Relaxed structures from a DFT study of the etch step (*O)2SiF2 + CH2F2(g) → (*O)SiF3 + *OCH2F (CH2F2 breaking the Si-O back bond; once the site has reacted with 1 HF) on α-cristobalite SiO2(101) with 4.9 single silanols per nm²

They can include metastable forms, forms that only their symmetry keeps from distorting, and reference structures, such as a clean host or a free molecule. Many lattices were held, and may come from another functional. Learned potentials proposed many of the starting structures, and made any amorphous part.

A slab (1 C, 4 F, 18 H, 63 O and 32 Si atoms), relaxed in r2SCAN+rVV10 with the first 40 atoms held:
118
Lattice="12.8567 0 0 -2.0524 12.6918 0 0 0 22.5" pbc="T T F"
H 7.08 2.814 6
H 3.353 5.987 6
H -0.375 9.16 6
H 8.755 12.333 6
H 1.73 0.184 6.474
H 10.859 3.357 6.474
H 7.132 6.53 6.474
H 3.405 9.703 6.474
O 5.86 1.102 7.332
O 2.133 4.275 7.332
O 11.262 7.448 7.332
O 7.535 10.621 7.332
Si 6.589 2.542 7.355
Si 2.862 5.715 7.355
Si -0.866 8.888 7.355
Si 8.264 12.061 7.355
Si 2.254 0.295 7.843
O 9.267 0.518 7.774
Si 11.383 3.467 7.843
O 5.539 3.691 7.774
Si 7.656 6.64 7.843
O 1.812 6.864 7.774
Si 3.929 9.813 7.843
O 10.941 10.037 7.774
O 0 2.816 7.898
O 9.129 5.989 7.898
O 5.402 9.162 7.898
O 1.675 12.335 7.898
Si 5.232 0.017 8.345
O 2.383 1.84 8.29
Si 1.505 3.19 8.345
O 11.512 5.013 8.29
Si 10.634 6.363 8.345
O 7.785 8.186 8.29
Si 6.907 9.536 8.345
O 4.058 11.358 8.29
O 7.806 2.577 8.414
O 4.078 5.75 8.414
O 0.351 8.923 8.414
O 9.481 12.096 8.414
Si 9.102 1.718 8.848
Si 10.78 11.239 8.848
O 10.408 2.672 8.872
Si 5.371 4.89 8.851
O 6.684 5.836 8.868
Si 1.653 8.063 8.85
O 2.952 9.025 8.865
O -0.773 12.194 8.866
O 1.524 3.954 9.756
O 10.679 6.966 9.842
O 6.947 10.157 9.83
O 5.252 0.634 9.855
O 5.136 4.286 10.334
O 1.477 7.472 10.342
O 10.587 10.66 10.343
O 8.903 1.136 10.35
O 0.471 2.152 11.246
Si 0.988 3.682 11.239
Si 4.584 0.447 11.309
O 9.295 5.311 11.346
Si 10.079 6.726 11.319
O 5.652 8.363 11.252
Si 6.301 9.845 11.281
O 1.799 11.705 11.353
O 3.526 1.632 11.622
O -0.155 4.738 11.654
O 9.067 7.936 11.656
O 5.144 10.906 11.653
O 11.148 0.826 11.762
Si 9.622 1.319 11.782
Si 5.733 4.418 11.833
Si -1.702 10.83 11.848
O 7.208 3.766 11.883
Si 2.026 7.652 11.856
H 5.467 11.779 11.919
O 3.498 7.019 12.029
O -0.249 10.142 11.997
O 2.237 3.885 12.237
O -1.498 12.385 12.245
Si 12.646 1.115 12.28
O 9.592 2.848 12.281
Si 8.696 4.194 12.343
O 5.862 5.957 12.279
O 2.141 9.213 12.257
O 11.251 6.754 12.43
Si 5.041 7.351 12.367
O 7.511 9.941 12.363
Si 1.272 10.562 12.369
O 5.742 0.573 12.463
Si 3.351 2.83 12.714
O 8.838 0.294 12.81
Si -0.281 5.892 12.803
O 0.994 6.88 12.828
Si 8.826 9.094 12.759
O 10.1 10.098 12.838
O 4.78 3.583 12.857
H 8.492 12.212 13.693
O -0.223 1.755 13.771
O 8.757 4.836 13.838
O 1.422 11.228 13.847
O 5.162 7.98 13.853
C 7.453 12.454 13.927
Si 6.143 0.7 13.995
H 0.656 1.925 14.149
O 2.736 2.261 14.107
H 6.05 8.135 14.197
O 8.482 8.446 14.212
F 7.068 1.94 14.26
O -0.394 5.236 14.275
H 6.9 11.588 14.278
H 11.984 4.405 14.354
H 8.969 7.657 14.475
F 4.739 12.08 14.547
H 3.26 1.621 14.602
H 8.468 4.268 14.559
H 1.461 10.64 14.605
F 9.516 0.711 14.932
F 4.895 0.937 14.941

A slab (1 C, 4 F, 18 H, 63 O and 32 Si atoms), relaxed in r2SCAN+rVV10 with the first 40 atoms held:
118
Lattice="12.8567 0 0 -2.0524 12.6918 0 0 0 22.5" pbc="T T F"
H 7.08 2.814 6
H 3.353 5.987 6
H -0.375 9.16 6
H 8.755 12.333 6
H 1.73 0.184 6.474
H 10.859 3.357 6.474
H 7.132 6.53 6.474
H 3.405 9.703 6.474
O 5.86 1.102 7.332
O 2.133 4.275 7.332
O 11.262 7.448 7.332
O 7.535 10.621 7.332
Si 6.589 2.542 7.355
Si 2.862 5.715 7.355
Si -0.866 8.888 7.355
Si 8.264 12.061 7.355
Si 2.254 0.295 7.843
O 9.267 0.518 7.774
Si 11.383 3.467 7.843
O 5.539 3.691 7.774
Si 7.656 6.64 7.843
O 1.812 6.864 7.774
Si 3.929 9.813 7.843
O 10.941 10.037 7.774
O 0 2.816 7.898
O 9.129 5.989 7.898
O 5.402 9.162 7.898
O 1.675 12.335 7.898
Si 5.232 0.017 8.345
O 2.383 1.84 8.29
Si 1.505 3.19 8.345
O 11.512 5.013 8.29
Si 10.634 6.363 8.345
O 7.785 8.186 8.29
Si 6.907 9.536 8.345
O 4.058 11.358 8.29
O 7.806 2.577 8.414
O 4.078 5.75 8.414
O 0.351 8.923 8.414
O 9.481 12.096 8.414
Si 9.098 1.72 8.838
O 10.409 2.666 8.872
Si 5.378 4.891 8.856
O 6.683 5.844 8.864
Si 1.651 8.062 8.852
O 2.951 9.022 8.866
Si 10.779 11.239 8.853
O -0.773 12.194 8.867
O 1.534 3.904 9.781
O 10.695 7.016 9.818
O 6.952 10.157 9.829
O 5.241 0.62 9.863
O 8.847 1.136 10.331
O 5.213 4.291 10.349
O 1.459 7.463 10.341
O 10.581 10.678 10.355
O 9.357 5.26 11.205
O 5.582 8.39 11.225
Si 4.577 0.445 11.326
Si 1.036 3.656 11.283
Si 10.065 6.714 11.266
Si 6.272 9.851 11.265
O 0.533 2.126 11.374
O 1.766 11.713 11.372
O 11.15 0.791 11.582
O 9.001 7.872 11.628
O 5.124 10.928 11.607
Si 9.64 1.315 11.718
O 3.557 1.654 11.656
O -0.123 4.715 11.657
H 5.428 11.822 11.808
Si 5.788 4.463 11.859
Si 1.995 7.638 11.861
Si -1.746 10.811 11.879
O 7.276 3.858 12.003
O 3.467 7.01 12.038
O -0.282 10.152 12.026
O 9.652 2.837 12.231
Si 12.574 1.095 12.297
O 2.283 3.903 12.271
Si 8.809 4.217 12.325
O 5.869 6.014 12.273
O 2.099 9.201 12.255
O 11.227 6.757 12.391
Si 5.005 7.378 12.358
O 7.471 9.905 12.363
Si 1.245 10.562 12.383
O -1.598 12.351 12.362
O 5.747 0.537 12.475
Si 8.773 9.025 12.741
O 8.898 0.3 12.792
Si 3.412 2.854 12.759
Si -0.325 5.88 12.772
O 0.964 6.852 12.835
O 10.055 10.019 12.824
O 4.835 3.62 12.859
H 8.502 11.989 13.502
O 12.409 1.798 13.748
O 8.993 4.889 13.796
O 5.115 8.03 13.836
C 7.567 12.441 13.84
O 1.422 11.205 13.866
Si 6.155 0.564 14.011
O 2.876 2.334 14.184
H 9.89 4.858 14.16
O -0.687 5.201 14.208
H 6 8.168 14.194
O 8.432 8.354 14.184
H 11.705 1.483 14.33
F 7.125 1.748 14.334
H -0.222 4.387 14.435
H 8.767 7.466 14.352
H 6.94 11.738 14.381
F 4.745 11.9 14.466
H 1.483 10.609 14.616
F 9.976 0.771 14.742
H 3.372 1.665 14.664
F 4.926 0.769 14.985

A slab (1 C, 4 F, 18 H, 63 O and 32 Si atoms), relaxed in r2SCAN+rVV10 with the first 40 atoms held:
118
Lattice="12.8567 0 0 -2.0524 12.6918 0 0 0 22.5" pbc="T T F"
H 7.08 2.814 6
H 3.353 5.987 6
H -0.375 9.16 6
H 8.755 12.333 6
H 1.73 0.184 6.474
H 10.859 3.357 6.474
H 7.132 6.53 6.474
H 3.405 9.703 6.474
O 5.86 1.102 7.332
O 2.133 4.275 7.332
O 11.262 7.448 7.332
O 7.535 10.621 7.332
Si 6.589 2.542 7.355
Si 2.862 5.715 7.355
Si -0.866 8.888 7.355
Si 8.264 12.061 7.355
Si 2.254 0.294 7.843
O 9.266 0.518 7.774
Si 11.383 3.467 7.843
O 5.539 3.691 7.774
Si 7.656 6.64 7.843
O 1.812 6.864 7.774
Si 3.929 9.813 7.843
O 10.942 10.037 7.774
O 0 2.816 7.898
O 9.129 5.989 7.898
O 5.402 9.162 7.898
O 1.675 12.335 7.898
Si 5.232 0.017 8.345
O 2.383 1.84 8.29
Si 1.505 3.19 8.345
O 11.512 5.013 8.29
Si 10.634 6.363 8.345
O 7.785 8.186 8.29
Si 6.907 9.536 8.345
O 4.058 11.358 8.29
O 7.806 2.577 8.414
O 4.078 5.75 8.414
O 0.351 8.923 8.414
O 9.48 12.096 8.414
Si 9.102 1.718 8.849
Si 10.78 11.239 8.849
O 10.409 2.671 8.873
Si 5.371 4.89 8.851
O 6.683 5.836 8.869
Si 1.653 8.064 8.85
O 2.952 9.025 8.866
O -0.773 12.194 8.867
O 1.529 3.955 9.755
O 10.679 6.965 9.843
O 6.946 10.158 9.83
O 5.252 0.635 9.855
O 5.133 4.286 10.334
O 1.476 7.472 10.341
O 10.589 10.662 10.345
O 8.902 1.138 10.352
O 0.468 2.15 11.237
Si 0.988 3.68 11.235
Si 4.582 0.446 11.308
O 9.292 5.311 11.343
Si 10.079 6.725 11.319
O 5.649 8.362 11.251
Si 6.299 9.845 11.281
O 1.795 11.705 11.348
O 3.524 1.63 11.624
O -0.156 4.737 11.646
O 9.069 7.936 11.658
O 5.142 10.904 11.653
O 11.144 0.831 11.768
Si 9.618 1.321 11.786
Si 5.73 4.418 11.833
O 7.205 3.767 11.882
Si 2.024 7.651 11.856
Si -1.703 10.832 11.852
H 5.464 11.778 11.919
O 3.496 7.019 12.03
O -0.25 10.147 12.005
O 2.232 3.882 12.24
Si 12.645 1.119 12.278
O 9.586 2.849 12.288
Si 8.692 4.196 12.345
O 5.86 5.957 12.28
O 2.14 9.212 12.256
O -1.502 12.388 12.25
O 11.251 6.751 12.432
Si 5.039 7.351 12.367
O 7.51 9.94 12.362
Si 1.274 10.563 12.37
O 5.741 0.57 12.462
Si 3.349 2.829 12.715
O 8.835 0.293 12.811
Si -0.281 5.887 12.8
O 0.991 6.879 12.827
Si 8.825 9.094 12.76
O 10.098 10.099 12.839
O 4.776 3.583 12.856
H 8.489 12.212 13.694
O -0.216 1.772 13.765
O 8.749 4.846 13.836
O 1.437 11.227 13.848
O 5.161 7.982 13.852
C 7.449 12.45 13.927
Si 6.141 0.699 13.994
H 0.665 1.927 14.144
O 2.734 2.261 14.109
H 6.05 8.129 14.199
O 8.478 8.447 14.213
F 7.065 1.939 14.258
H 12.048 4.352 14.328
O -0.394 5.219 14.267
H 6.897 11.58 14.271
H 8.967 7.662 14.48
F 4.735 12.079 14.55
H 3.258 1.62 14.603
H 8.485 4.275 14.563
H 1.547 10.634 14.596
F 9.506 0.7 14.938
F 4.893 0.936 14.94
